Relaxed point defects in Cr2Ta2O11 (R-3m)

Each is one defect in a periodic cell, named by the atoms that it adds and removes. Nearby atoms may have rearranged, and its site needn't be the most stable one. Unless it was free, the lattice is the bulk crystal's, which may come from another functional.

O in place of one Cr atom (Cr7O45Ta8, charge -1, atomic moments summing to 0.8 μB), loosely relaxed in r2SCAN+rVV10:
60
Lattice="-5.5271 -3.1911 7.9313 0 6.3821 7.9313 -5.5271 3.1911 -7.9313" pbc="T T T"
Ta -5.51 3.174 -5.007
O -6.824 3.99 -3.902
O -1.564 0.918 -1.996
O -8.354 3.148 -1.758
O -6.867 5.616 -1.655
O -9.773 0.848 -1.561
O -4.267 0.917 -1.571
O -2.915 3.277 -1.529
O -5.643 8.04 -1.528
Cr -8.347 1.57 -1.192
Cr -2.826 1.649 -1.166
Cr -5.496 6.433 -1.164
O -5.924 3.403 -0.284
O -2.601 1.491 0.377
O -8.207 1.583 0.381
O -5.375 6.298 0.398
O -6.303 3.55 0.887
O -7.353 4.377 1.029
O -5.695 1.343 1.646
O -4.268 4.022 1.903
Ta -2.927 4.707 2.801
Ta -5.468 -0.029 3.018
Ta -8.302 4.768 3.086
O -8.011 2.987 3.714
O -6.676 5.391 3.835
O -9.579 0.718 3.928
O -4.077 0.902 3.852
O -5.518 7.94 3.919
O -2.659 3.216 4.022
O -3.933 5.696 4.154
O -6.808 0.523 4.272
O -9.475 5.36 4.363
Ta -8.228 1.553 4.968
Ta -2.701 1.644 4.996
Ta -5.467 6.357 4.977
O -9.69 2.568 6.009
O -7.067 7.117 6.052
O -4.191 2.385 6.212
O -6.915 2.464 6.245
O -5.508 4.782 6.288
Cr -5.52 3.198 6.793
O -8.192 4.817 7.519
O -5.405 0.049 7.552
O -2.728 4.569 7.577
O -5.503 3.168 8.366
Cr -5.546 0.025 9.119
Cr -8.28 4.803 9.091
Cr -2.771 4.76 9.141
O -6.976 0.745 9.508
O -4.119 5.603 9.516
O -8.278 3.24 9.622
O -9.683 5.58 9.556
O -1.403 5.589 9.638
O -5.509 -1.555 9.654
O -6.964 5.583 9.746
O -4.283 0.867 9.828
O -2.848 3.283 9.923
O -6.689 2.289 11.742
O -5.196 4.612 11.756
Ta -5.584 3.142 12.873

O in place of one Cr atom (Cr7O45Ta8, charge -3, atomic moments summing to 0.8 μB), loosely relaxed in r2SCAN+rVV10:
60
Lattice="-5.5271 -3.1911 7.9313 0 6.3821 7.9313 -5.5271 3.1911 -7.9313" pbc="T T T"
Ta -5.499 3.139 -4.987
O -6.778 3.872 -3.789
O -1.565 0.954 -2.128
O -7.031 0.771 -1.842
O -6.872 5.772 -1.824
O -4.236 0.939 -1.581
O -8.218 3.226 -1.506
O -2.873 3.3 -1.537
O -5.544 8.136 -1.518
Cr -8.354 1.594 -1.198
Cr -2.767 1.655 -1.23
Cr -5.49 6.515 -1.238
O -5.919 3.51 -0.219
O -2.47 1.453 0.299
O -5.409 6.354 0.319
O -8.411 1.401 0.367
O -6.571 3.359 0.835
O -7.421 4.614 1.154
O -6.994 -0.624 1.707
O -4.269 4.375 1.735
O -5.347 1.627 2.012
Ta -2.949 4.657 2.847
Ta -5.462 0.118 2.898
Ta -8.199 4.724 2.981
O -7.992 2.964 3.646
O -2.878 2.937 3.767
O -9.553 0.681 3.925
O -6.674 5.362 3.926
O -5.435 7.852 3.883
O -4.003 0.443 4.144
O -6.802 0.562 4.25
O -9.453 5.376 4.248
O -3.946 5.511 4.305
Ta -8.221 1.559 4.948
Ta -2.734 1.536 4.99
Ta -5.459 6.335 5.025
O -9.671 2.614 5.943
O -4.218 -2.173 6.083
O -4.185 2.44 6.161
O -6.891 2.494 6.209
O -5.52 4.82 6.431
Cr -5.511 3.202 6.811
O -5.366 0.019 7.598
O -2.7 4.51 7.615
O -8.191 4.618 7.594
O -5.488 3.066 8.379
Cr -5.603 0.007 9.162
Cr -8.263 4.817 9.16
Cr -2.797 4.807 9.161
O -4.142 5.712 9.409
O -7.051 0.742 9.452
O -9.712 5.574 9.538
O -5.578 -1.571 9.74
O -1.42 5.618 9.683
O -4.406 0.835 9.93
O -8.159 3.368 9.937
O -2.94 3.419 10.044
O -5.419 4.464 11.447
O -6.704 2.017 11.838
Ta -5.535 3.127 12.677

O in place of one Ta atom (Cr8O45Ta7, charge +1), loosely relaxed in r2SCAN+rVV10:
60
Lattice="-5.5271 -3.1911 7.9313 0 6.3821 7.9313 -5.5271 3.1911 -7.9313" pbc="T T T"
O -5.527 4.984 -5.347
O -6.596 2.913 -5.243
O -3.857 3.423 -3.821
O -6.57 1.558 -2.981
O -6.752 5.322 -2.25
O -1.368 0.794 -1.78
O -4.078 1.006 -1.837
O -4.111 5.573 -1.824
O -5.646 7.839 -1.803
O -9.658 0.817 -1.705
O -6.87 1.1 -1.624
O -2.544 3.26 -1.394
Cr -5.56 6.233 -1.413
Cr -2.677 1.623 -1.144
Cr -8.449 1.766 -1.112
O -5.501 3.142 -0.427
O -5.751 6.111 0.138
O -2.756 1.407 0.404
O -8.375 1.679 0.448
Cr -5.548 3.226 1.138
O -6.951 4.005 1.6
O -4.22 4.089 1.666
O -6.88 -0.673 1.818
O -5.482 1.693 1.784
O -8.18 6.471 1.977
O -1.293 1.081 2.738
Ta -2.813 5.004 2.767
Ta -5.463 0.004 2.958
Ta -8.195 4.635 3.08
O -3.79 0.721 3.77
O -8.289 2.929 3.774
O -4.16 5.933 3.814
O -2.999 3.407 3.981
O -6.782 5.312 4.137
O -9.586 5.421 4.111
O -6.559 0.777 4.245
Ta -8.317 1.322 4.935
Ta -3.028 1.874 5.007
Ta -5.44 6.309 5.089
O -4.343 2.411 6.231
O -2.943 0.124 6.298
O -6.965 2.692 6.32
O -5.383 4.962 6.464
Cr -5.631 3.33 6.905
O -8.033 4.997 7.407
O -2.744 4.434 7.511
O -5.516 -0.558 7.856
O -5.584 3.169 8.465
Cr -8.214 4.933 8.98
Cr -2.724 4.694 9.062
O -1.225 5.647 9.238
Cr -5.574 -0.063 9.344
O -9.553 5.636 9.355
O -8.285 3.267 9.469
O -4.026 5.583 9.494
O -7.002 0.732 9.586
O -4.248 0.825 9.687
O -6.883 2.437 11.762
O -5.304 4.709 11.793
Ta -5.506 3.155 12.844

O in place of one Ta atom (Cr8O45Ta7, charge -1, atomic moments summing to 1.7 μB), loosely relaxed in r2SCAN+rVV10:
60
Lattice="-5.5271 -3.1911 7.9313 0 6.3821 7.9313 -5.5271 3.1911 -7.9313" pbc="T T T"
O -6.685 2.457 -3.867
O -5.458 1.877 -3.758
O -6.59 3.757 -3.515
O -4.273 5.432 -2.034
O -5.492 7.875 -1.822
O -4.122 0.813 -1.719
O -1.388 0.798 -1.662
O -6.896 0.851 -1.662
O -8.424 3.146 -1.655
O -6.964 5.562 -1.712
O -9.613 0.705 -1.648
Cr -2.752 1.682 -1.292
Cr -5.51 6.285 -1.321
Cr -8.293 1.58 -1.11
O -5.513 3.255 -0.439
O -5.346 6.25 0.239
O -2.789 1.927 0.256
O -8.244 1.585 0.458
Cr -5.492 3.207 1.136
O -5.492 1.62 1.616
O -6.812 4.018 1.734
O -4.122 3.95 1.716
O -7.081 -0.718 1.921
Ta -5.51 -0.041 2.843
Ta -8.266 5.002 2.809
Ta -2.71 4.835 2.883
O -10.811 2.251 3.003
O -9.233 0.889 3.304
O -3.858 0.651 3.728
O -6.907 5.871 3.881
O -6.588 1.092 4.012
O -2.724 3.155 3.961
O -8.195 3.43 3.989
O -4.166 5.613 3.961
O -1.402 5.647 3.999
O -5.529 -1.498 4.068
Ta -8.253 1.691 4.675
Ta -2.885 1.607 4.984
Ta -5.512 6.306 5.049
O -8.29 -0.073 5.818
O -4.372 2.247 6.066
O -5.643 4.697 6.141
O -7.035 2.364 6.407
Cr -5.651 3.123 6.768
O -2.933 4.752 7.241
O -8.087 4.781 7.473
O -5.451 -0.97 8.292
O -5.487 3.155 8.325
Cr -2.875 4.852 8.825
Cr -8.327 4.783 9.041
O -1.665 5.759 9.243
O -9.727 5.407 9.33
O -4.327 5.531 9.429
O -4.039 0.921 9.516
O -2.649 3.278 9.472
Cr -5.405 -0.075 9.586
O -8.295 3.164 9.619
O -6.835 0.841 9.682
O -4.161 2.534 11.778
Ta -5.505 3.222 12.932

O in place of one Ta atom (Cr8O45Ta7, charge -3), loosely relaxed in r2SCAN+rVV10:
60
Lattice="-5.5271 -3.1911 7.9313 0 6.3821 7.9313 -5.5271 3.1911 -7.9313" pbc="T T T"
O -6.565 2.577 -4.087
O -5.452 1.905 -3.503
O -6.596 3.876 -3.499
O -2.838 3.107 -1.989
O -4.256 5.532 -1.991
O -5.512 7.937 -1.66
O -6.973 0.785 -1.635
O -4.131 0.754 -1.617
O -1.415 0.799 -1.644
O -8.339 3.152 -1.635
O -6.943 5.626 -1.642
O -9.695 0.789 -1.533
Cr -2.788 1.648 -1.212
Cr -5.49 6.324 -1.226
Cr -8.304 1.596 -1.056
O -5.47 3.227 -0.414
O -2.792 1.863 0.347
O -5.318 6.217 0.335
O -8.218 1.644 0.514
Cr -5.489 3.216 1.164
O -5.466 1.644 1.693
O -0.204 1.688 1.67
O -6.851 3.999 1.696
O -4.155 4 1.765
O -7.025 -0.696 1.917
O -9.663 3.869 1.925
Ta -5.47 -0.038 2.901
Ta -8.293 4.858 2.909
Ta -2.7 4.831 2.955
O -9.225 1.029 3.422
O -3.81 0.634 3.753
O -6.866 5.933 3.768
O -2.68 3.168 3.957
O -4.115 5.644 4.005
O -9.606 5.658 4.048
O -5.469 -1.568 4.052
O -6.515 0.988 4.109
O -7.958 3.433 4.113
Ta -8.251 1.61 4.717
Ta -2.769 1.567 4.979
Ta -5.553 6.381 5.006
O -4.313 2.28 6.013
O -5.709 4.695 6.05
O -6.968 2.348 6.486
Cr -5.587 3.144 6.742
O -3.129 4.57 7.206
O -8.163 4.813 7.541
O -5.435 0.03 7.555
O -5.385 3.238 8.304
Cr -2.953 4.677 8.787
Cr -5.544 -0.016 9.141
Cr -8.322 4.811 9.122
O -1.622 5.466 9.068
O -2.831 3.116 9.47
O -9.711 5.439 9.491
O -4.266 5.539 9.464
O -6.893 0.893 9.639
O -8.252 3.211 9.696
O -6.862 2.408 11.969
Ta -5.486 3.216 13.012

O in place of one Ta atom (Cr8O45Ta7, charge -5), loosely relaxed in r2SCAN+rVV10:
60
Lattice="-5.5271 -3.1911 7.9313 0 6.3821 7.9313 -5.5271 3.1911 -7.9313" pbc="T T T"
O -6.013 2.449 -4.752
O -5.767 1.586 -3.791
O -4.359 5.528 -1.999
O -8.17 3.064 -1.94
O -4.071 0.827 -1.701
O -9.618 0.75 -1.57
O -1.353 0.853 -1.568
O -2.771 3.214 -1.623
O -5.612 7.931 -1.648
O -6.871 0.764 -1.483
O -7.025 5.6 -1.387
Cr -5.55 6.318 -1.164
Cr -8.248 1.618 -1.109
Cr -2.756 1.646 -1.081
O -5.495 3.238 -0.407
O -8.245 1.893 0.444
O -5.239 6.259 0.379
O -2.871 1.671 0.491
Cr -5.513 3.232 1.175
O -5.583 1.67 1.707
O -4.133 3.948 1.748
O -6.825 4.09 1.712
O -6.984 -0.721 1.937
O -1.377 3.907 1.946
Ta -8.334 4.831 2.939
Ta -5.421 -0.003 2.965
Ta -2.766 4.874 3.002
O -3.826 0.765 3.664
O -9.224 0.443 3.77
O -8.278 3.146 3.831
O -4.217 5.778 3.833
O -5.356 -1.564 4.08
O -1.071 1.473 4.095
O -9.738 5.512 4.055
O -7.005 5.605 4.05
O -1.438 5.753 4.073
O -6.562 0.931 4.155
O -2.938 3.417 4.206
Ta -8.305 1.485 4.814
Ta -2.609 1.639 4.898
Ta -5.556 6.378 5.073
O -5.484 4.653 6.065
O -4.342 2.182 6.178
O -7.013 2.44 6.358
Cr -5.572 3.107 6.761
O -3.077 4.508 7.266
O -5.678 0.093 7.531
O -7.999 4.812 7.472
O -5.481 3.2 8.347
Cr -2.965 4.723 8.838
Cr -5.539 0.018 9.117
Cr -8.206 4.775 9.052
O -1.686 5.602 9.073
O -9.603 5.42 9.351
O -4.325 5.572 9.42
O -5.415 -1.492 9.517
O -4.149 0.878 9.598
O -8.179 3.156 9.587
O -2.764 3.235 9.674
Ta -5.514 3.216 13.034

O in place of one Ta atom (Cr8O45Ta7, charge +2, atomic moments summing to 0.9 μB), loosely relaxed in r2SCAN+rVV10:
60
Lattice="-5.5271 -3.1911 7.9313 0 6.3821 7.9313 -5.5271 3.1911 -7.9313" pbc="T T T"
O -5.476 4.982 -5.425
O -6.527 2.91 -5.331
O -6.578 1.535 -2.952
O -6.796 5.327 -2.197
O -4.136 5.461 -2.013
O -5.573 7.803 -1.852
O -4.087 0.884 -1.783
O -9.668 0.825 -1.693
O -1.362 0.75 -1.729
O -6.88 1.123 -1.582
O -2.608 3.209 -1.582
Cr -5.504 6.2 -1.466
Cr -2.687 1.594 -1.169
Cr -8.469 1.78 -1.085
O -5.483 3.155 -0.436
O -5.585 6.091 0.094
O -2.747 1.512 0.393
O -8.409 1.697 0.474
Cr -5.49 3.231 1.127
O -6.88 4.009 1.629
O -4.151 4.098 1.625
O -6.767 -0.686 1.76
O -5.402 1.685 1.755
O -9.454 -0.458 1.869
O -8.085 6.465 1.947
O -1.227 1.062 2.679
Ta -2.841 4.996 2.844
Ta -5.313 0.016 2.935
Ta -8.199 4.647 3.033
O -8.329 2.879 3.665
O -3.703 0.714 3.779
O -9.207 0.031 3.891
O -4.254 5.848 3.863
O -3.029 3.418 4.037
O -9.615 5.435 4.032
O -6.494 0.843 4.161
O -6.864 5.268 4.199
Ta -8.257 1.296 4.776
Ta -3.05 1.885 5.075
Ta -5.503 6.261 5.153
O -7.07 2.642 6.236
O -2.991 0.14 6.339
O -4.422 2.41 6.251
O -5.558 4.925 6.557
Cr -5.754 3.27 6.901
O -2.74 4.396 7.476
O -8.365 5.1 7.63
O -5.601 -0.448 7.815
O -5.765 3.078 8.455
Cr -2.657 4.68 9.018
O -1.176 5.662 9.137
Cr -8.233 5.034 9.199
Cr -5.575 -0.015 9.322
O -3.959 5.566 9.483
O -4.222 0.855 9.61
O -6.979 0.786 9.675
O -8.35 3.395 9.656
O -6.925 2.474 11.828
O -5.303 4.741 11.809
Ta -5.494 3.164 12.845

O in place of one Ta atom (Cr8O45Ta7, charge -2, atomic moments summing to 0.9 μB), loosely relaxed in r2SCAN+rVV10:
60
Lattice="-5.5271 -3.1911 7.9313 0 6.3821 7.9313 -5.5271 3.1911 -7.9313" pbc="T T T"
O -6.63 2.566 -3.868
O -5.426 1.957 -3.663
O -6.526 3.892 -3.575
O -4.252 5.579 -2.02
O -2.845 3.148 -1.916
O -6.932 0.822 -1.678
O -4.143 0.785 -1.715
O -1.409 0.836 -1.675
O -8.317 3.178 -1.651
O -6.935 5.604 -1.701
O -9.655 0.805 -1.609
O -5.533 7.956 -1.629
Cr -2.798 1.649 -1.224
Cr -5.498 6.333 -1.244
Cr -8.282 1.61 -1.106
O -5.484 3.186 -0.422
O -2.828 1.776 0.342
O -5.337 6.196 0.313
O -8.236 1.618 0.464
Cr -5.501 3.217 1.156
O -5.501 1.666 1.739
O -6.851 4.033 1.662
O -4.146 3.997 1.73
O -7.047 -0.668 1.945
O -9.645 3.816 1.909
Ta -5.472 -0.038 2.918
Ta -8.308 4.832 2.907
Ta -2.689 4.845 2.877
O -9.208 0.996 3.436
O -3.8 0.626 3.774
O -6.903 5.939 3.782
O -4.158 5.644 3.946
O -2.735 3.168 3.952
O -1.377 5.584 4.04
O -7.9 3.401 4.091
O -9.647 5.563 4.053
O -6.498 0.946 4.181
Ta -8.234 1.604 4.733
Ta -2.855 1.642 5.007
Ta -5.548 6.302 4.993
O -4.332 2.289 6.072
O -5.69 4.699 6.071
O -6.99 2.371 6.552
Cr -5.618 3.154 6.794
O -2.947 4.67 7.29
O -5.438 0.038 7.537
O -8.098 4.84 7.524
O -5.414 3.262 8.348
Cr -2.923 4.704 8.883
Cr -5.523 -0.053 9.117
Cr -8.305 4.838 9.098
O -9.707 5.447 9.42
O -1.621 5.446 9.355
O -5.702 -1.546 9.538
O -2.891 3.109 9.501
O -4.286 5.562 9.457
O -6.884 0.842 9.659
O -8.249 3.22 9.674
O -5.449 4.77 11.932
Ta -5.506 3.197 12.986

O in place of one Ta atom (Cr8O45Ta7, charge -4, atomic moments summing to 0.8 μB), loosely relaxed in r2SCAN+rVV10:
60
Lattice="-5.5271 -3.1911 7.9313 0 6.3821 7.9313 -5.5271 3.1911 -7.9313" pbc="T T T"
O -6.167 2.159 -4.552
O -5.502 1.864 -3.465
O -4.367 5.59 -2.084
O -8.17 3.053 -1.958
O -2.947 3.152 -1.844
O -4.058 0.686 -1.692
O -9.593 0.742 -1.591
O -1.346 0.936 -1.637
O -5.645 7.96 -1.632
O -6.848 0.729 -1.49
O -7.019 5.595 -1.403
Cr -2.792 1.646 -1.183
Cr -5.548 6.338 -1.192
Cr -8.212 1.605 -1.144
O -5.492 3.209 -0.381
O -5.195 6.244 0.338
O -2.845 1.748 0.388
O -8.239 1.875 0.406
Cr -5.507 3.239 1.2
O -6.781 4.175 1.716
O -5.655 1.693 1.765
O -4.092 3.895 1.761
O -6.994 -0.764 1.978
O -1.328 3.825 2.062
Ta -8.325 4.859 2.912
Ta -5.427 0.002 2.981
Ta -2.721 4.843 2.999
O -9.224 0.868 3.473
O -3.864 0.812 3.691
O -4.258 5.791 3.766
O -5.286 -1.589 4.04
O -1.121 1.432 4.029
O -7.983 3.322 3.983
O -9.746 5.463 4.047
O -7.012 5.884 3.963
O -1.45 5.773 4.077
O -6.577 0.857 4.221
O -2.976 3.455 4.277
Ta -8.3 1.577 4.753
Ta -2.608 1.663 4.898
Ta -5.541 6.25 5.048
O -5.59 4.604 6.018
O -4.397 2.136 6.198
O -7.055 2.361 6.483
Cr -5.614 3.051 6.802
O -3.151 4.513 7.252
O -8.036 4.834 7.521
O -5.703 0.142 7.594
O -5.464 3.203 8.374
Cr -2.98 4.743 8.815
O -1.653 5.569 9.001
Cr -8.213 4.733 9.099
Cr -5.527 -0.063 9.159
O -5.456 -1.603 9.42
O -4.296 5.635 9.414
O -9.625 5.312 9.472
O -8.14 3.088 9.566
O -2.838 3.236 9.627
O -4.092 0.726 9.701
Ta -5.489 3.219 13.021

Cr in place of one O atom (Cr9O43Ta8, charge +2), loosely relaxed in r2SCAN+rVV10:
60
Lattice="-5.5271 -3.1911 7.9313 0 6.3821 7.9313 -5.5271 3.1911 -7.9313" pbc="T T T"
Ta -5.697 3.276 -4.923
O -4.379 3.789 -3.637
O -6.319 1.63 -3.391
Cr -7.767 1.726 -2.13
O -1.365 0.843 -1.75
O -6.89 5.777 -1.773
O -8.048 3.301 -1.727
O -4.171 5.713 -1.656
O -2.786 3.135 -1.594
O -5.514 8.131 -1.598
O -4.233 0.739 -1.296
Cr -5.541 6.521 -1.132
O -6.822 0.824 -1.031
Cr -2.702 1.561 -1.036
O -5.515 3.447 -0.451
Cr -5.591 0.053 0.052
O -5.598 6.445 0.437
O -2.521 1.586 0.518
Cr -5.493 3.251 1.097
O -5.493 1.516 1.339
O -10.91 1.544 1.786
O -6.87 3.924 1.795
O -4.157 3.997 1.761
O -4.138 8.676 2.105
Ta -2.723 4.913 2.905
Ta -5.589 0.068 2.997
Ta -8.311 4.669 2.977
O -7.069 0.72 3.898
O -1.528 1.034 3.87
O -8.457 3 3.866
O -4.236 0.907 3.959
O -9.789 5.339 3.962
O -4.176 5.875 3.964
O -2.934 3.405 4.062
O -6.942 5.365 4.225
Ta -2.852 1.811 5.039
Ta -8.442 1.524 5.063
Ta -5.552 6.273 5.092
O -9.226 7.305 5.61
O -6.959 2.473 6.165
O -4.246 2.455 6.295
O -5.615 4.934 6.688
Cr -5.645 3.172 6.908
O -5.625 -0.085 7.57
O -2.621 4.612 7.575
O -8.703 4.947 7.586
O -5.664 2.968 8.455
Cr -5.505 -0.045 9.13
Cr -2.837 4.739 9.117
Cr -8.394 4.868 9.113
O -4.312 5.672 9.249
O -6.876 5.722 9.261
O -4.1 0.744 9.504
O -8.213 3.252 9.56
O -6.833 0.738 9.79
O -1.52 5.526 9.826
O -2.895 3.237 9.859
O -5.496 4.765 11.682
O -6.921 2.495 11.908
Ta -5.449 3.224 12.891

Cr in place of one O atom (Cr9O43Ta8, charge +4, atomic moments summing to 3.6 μB), loosely relaxed in r2SCAN+rVV10:
60
Lattice="-5.5271 -3.1911 7.9313 0 6.3821 7.9313 -5.5271 3.1911 -7.9313" pbc="T T T"
Ta -5.499 3.081 -4.883
O -6.884 3.832 -3.831
O -2.807 3.095 -1.905
O -1.478 0.762 -1.798
O -4.294 5.558 -1.774
O -4.17 0.784 -1.617
O -8.425 3.054 -1.539
O -9.752 0.732 -1.421
Cr -2.776 1.602 -1.259
Cr -5.596 6.459 -1.334
Cr -8.286 1.393 -1.077
O -5.562 3.329 -0.561
O -5.677 6.436 0.23
O -2.653 1.742 0.38
O -8.035 1.378 0.467
Cr -5.711 3.261 0.996
O -5.202 1.588 1.541
O -7.163 3.835 1.625
O -4.142 3.82 1.809
O -6.867 8.669 1.784
Cr -3.395 2.107 2.021
O -1.778 3.323 2.519
Ta -2.72 5.068 2.812
Ta -5.527 0.093 2.934
Ta -8.252 4.88 2.929
O -3.913 1.285 3.704
O -9.586 0.851 3.84
O -6.715 5.564 3.766
O -6.785 1.109 3.885
O -5.262 7.856 3.98
O -8.335 3.393 4.134
O -3.953 5.338 4.153
O -5.336 -1.246 4.255
Ta -8.285 1.71 4.916
Ta -5.456 6.249 5.012
Ta -2.745 1.33 5.266
O -1.531 2.634 5.922
O -11.004 4.821 6.038
O -7.021 7.091 6.042
O -4.244 2.3 6.145
O -5.602 4.686 6.245
O -6.989 2.345 6.373
Cr -5.576 3.105 6.802
O -2.767 4.92 7.549
O -8.143 5 7.499
O -5.974 0.277 7.988
O -5.479 3.132 8.365
Cr -8.238 4.858 9.05
Cr -2.731 4.773 9.108
O -8.355 3.164 9.38
Cr -5.761 -0.108 9.486
O -2.8 3.145 9.474
O -5.523 -1.72 9.583
O -9.608 5.554 9.561
O -6.885 5.516 9.814
O -4.028 5.598 9.782
O -4.521 0.775 10.075
O -6.767 2.616 11.629
O -3.969 2.741 11.893
Ta -5.439 3.336 12.853

Cr in place of one O atom (Cr9O43Ta8, charge +6, atomic moments summing to 1.8 μB), loosely relaxed in r2SCAN+rVV10:
60
Lattice="-5.5271 -3.1911 7.9313 0 6.3821 7.9313 -5.5271 3.1911 -7.9313" pbc="T T T"
Ta -5.465 3.045 -4.914
O -6.874 3.846 -3.9
O -7.014 0.755 -1.871
O -2.807 3.089 -1.77
O -4.231 5.551 -1.768
O -1.511 0.761 -1.701
O -4.175 0.821 -1.608
O -8.416 3.114 -1.594
O -9.736 0.79 -1.335
Cr -5.531 6.422 -1.28
Cr -2.814 1.587 -1.176
Cr -8.254 1.477 -1.064
O -5.698 3.388 -0.53
O -5.618 6.335 0.279
O -7.962 1.502 0.474
O -2.688 1.654 0.548
Cr -5.75 3.219 1.017
O -5.279 1.612 1.447
O -7.117 3.813 1.62
O -4.249 3.87 1.763
O -6.85 8.62 1.754
Cr -3.485 2.244 1.974
O -1.892 3.365 2.496
Ta -5.519 -0.04 2.944
Ta -8.403 4.913 2.948
Ta -2.643 5.177 2.896
O -3.836 1.344 3.482
O -6.794 5.511 3.782
O -9.548 0.741 3.88
O -6.719 1.087 3.869
O -8.37 3.313 4.001
O -5.298 7.825 3.97
O -3.987 5.341 4.133
O -5.349 -1.266 4.324
Ta -8.238 1.686 4.875
Ta -5.54 6.214 4.968
Ta -2.667 1.372 5.21
O -4.228 2.354 5.898
O -1.461 2.596 5.957
O -10.977 4.823 6.156
O -6.951 2.349 6.306
O -5.59 4.72 6.276
Cr -5.527 3.103 6.71
O -8.132 4.988 7.467
O -2.784 4.925 7.552
O -6.035 0.228 7.965
O -5.353 3.022 8.26
Cr -8.225 4.853 9.014
Cr -2.72 4.739 9.103
O -2.775 3.09 9.447
O -8.311 3.169 9.393
Cr -5.822 -0.097 9.473
O -9.592 5.567 9.524
O -5.524 -1.687 9.623
O -6.856 5.51 9.773
O -4.023 5.55 9.815
O -4.604 0.849 10.041
O -6.748 2.658 11.761
O -3.993 2.749 11.971
Ta -5.414 3.334 13.051

Cr in place of one O atom (Cr9O43Ta8, charge +8), loosely relaxed in r2SCAN+rVV10:
60
Lattice="-5.5271 -3.1911 7.9313 0 6.3821 7.9313 -5.5271 3.1911 -7.9313" pbc="T T T"
Ta -5.483 3.172 -5.004
O -4.203 4.089 -3.965
O -5.742 1.85 -3.697
O -5.621 7.849 -1.885
O -8.473 2.944 -1.811
O -2.746 3.108 -1.676
O -6.785 5.336 -1.704
O -1.493 0.818 -1.593
O -4.108 0.883 -1.624
O -4.041 5.619 -1.621
O -6.968 0.698 -1.522
O -9.78 0.627 -1.446
Cr -5.447 6.351 -1.187
Cr -2.788 1.621 -1.092
Cr -8.373 1.393 -1.013
O -5.134 3.35 -0.199
O -5.496 6.478 0.364
O -8.333 1.582 0.53
O -2.827 1.512 0.848
Cr -5.519 3.094 1.293
O -5.681 1.487 1.509
O -6.805 3.997 1.704
O -4.168 8.609 1.826
O -3.992 3.431 2.345
O -1.636 3.472 2.293
Cr -2.851 2.011 2.374
Ta -5.653 -0.173 2.878
Ta -8.323 4.907 2.851
Ta -2.795 5.155 2.861
O -3.89 1.102 3.386
O -1.573 1.359 3.569
O -6.843 0.884 3.911
O -8.296 3.299 3.904
O -6.946 5.729 3.876
O -4.191 5.774 3.887
O -5.437 -1.418 4.239
Ta -8.258 1.736 4.866
Ta -5.664 6.461 4.98
Ta -2.656 1.376 5.315
O -4.06 2.518 5.72
O -6.813 2.435 6.158
O -5.504 4.831 6.169
Cr -5.441 3.233 6.583
O -8.369 4.995 7.496
O -2.745 4.972 7.522
O -5.94 0.209 7.728
O -5.268 3.112 8.125
Cr -8.369 4.735 9.022
Cr -2.765 4.774 9.071
Cr -5.622 -0.035 9.234
O -8.344 3.025 9.25
O -2.693 3.139 9.395
O -5.432 -1.643 9.453
O -4.321 0.848 9.671
O -6.978 5.348 9.706
O -4.176 5.461 9.694
O -1.467 5.605 9.758
O -6.94 2.606 11.799
O -4.14 2.563 11.815
Ta -5.459 3.191 12.947

Cr in place of one O atom (Cr9O43Ta8, charge +3, atomic moments summing to 0.9 μB), loosely relaxed in r2SCAN+rVV10:
60
Lattice="-5.5271 -3.1911 7.9313 0 6.3821 7.9313 -5.5271 3.1911 -7.9313" pbc="T T T"
Ta -5.711 3.28 -4.916
O -4.38 3.778 -3.646
O -6.341 1.668 -3.481
O -9.328 0.968 -2.263
Cr -7.805 1.773 -2.147
O -1.393 0.855 -1.745
O -8.066 3.381 -1.713
O -4.161 5.727 -1.655
O -5.504 8.146 -1.559
O -2.817 3.144 -1.546
O -4.204 0.708 -1.331
O -6.751 0.683 -1.218
Cr -5.539 6.527 -1.124
Cr -2.71 1.561 -1.036
O -5.489 3.42 -0.433
Cr -5.509 0.029 0.053
O -5.604 6.423 0.44
O -2.529 1.563 0.516
Cr -5.487 3.229 1.116
O -5.477 1.488 1.39
O -10.92 1.538 1.779
O -6.861 3.905 1.754
O -4.163 3.971 1.756
O -4.1 8.696 2.08
Ta -8.358 4.62 2.971
Ta -2.722 4.939 2.996
Ta -5.604 0.055 3.06
O -1.546 1.067 3.814
O -8.453 2.966 3.847
O -4.173 5.946 3.909
O -7.078 0.696 3.97
O -4.244 0.906 4.004
O -9.776 5.341 3.963
O -2.987 3.436 4.111
O -6.954 5.345 4.146
Ta -2.841 1.785 5.041
Ta -5.625 6.315 5.004
Ta -8.468 1.512 5.084
O -1.349 2.608 6.142
O -6.945 2.505 6.157
O -4.254 2.45 6.339
O -5.532 4.917 6.597
Cr -5.632 3.187 6.88
O -5.681 -0.064 7.582
O -2.642 4.591 7.583
O -8.657 4.951 7.605
O -5.697 3.001 8.427
Cr -5.54 -0.044 9.14
Cr -2.815 4.724 9.128
Cr -8.359 4.878 9.132
O -4.267 5.643 9.347
O -6.846 5.742 9.314
O -4.124 0.747 9.494
O -8.196 3.28 9.559
O -6.85 0.731 9.816
O -2.885 3.228 9.823
O -1.472 5.503 9.756
O -5.525 4.744 11.697
O -6.904 2.494 11.935
Ta -5.39 3.242 12.944
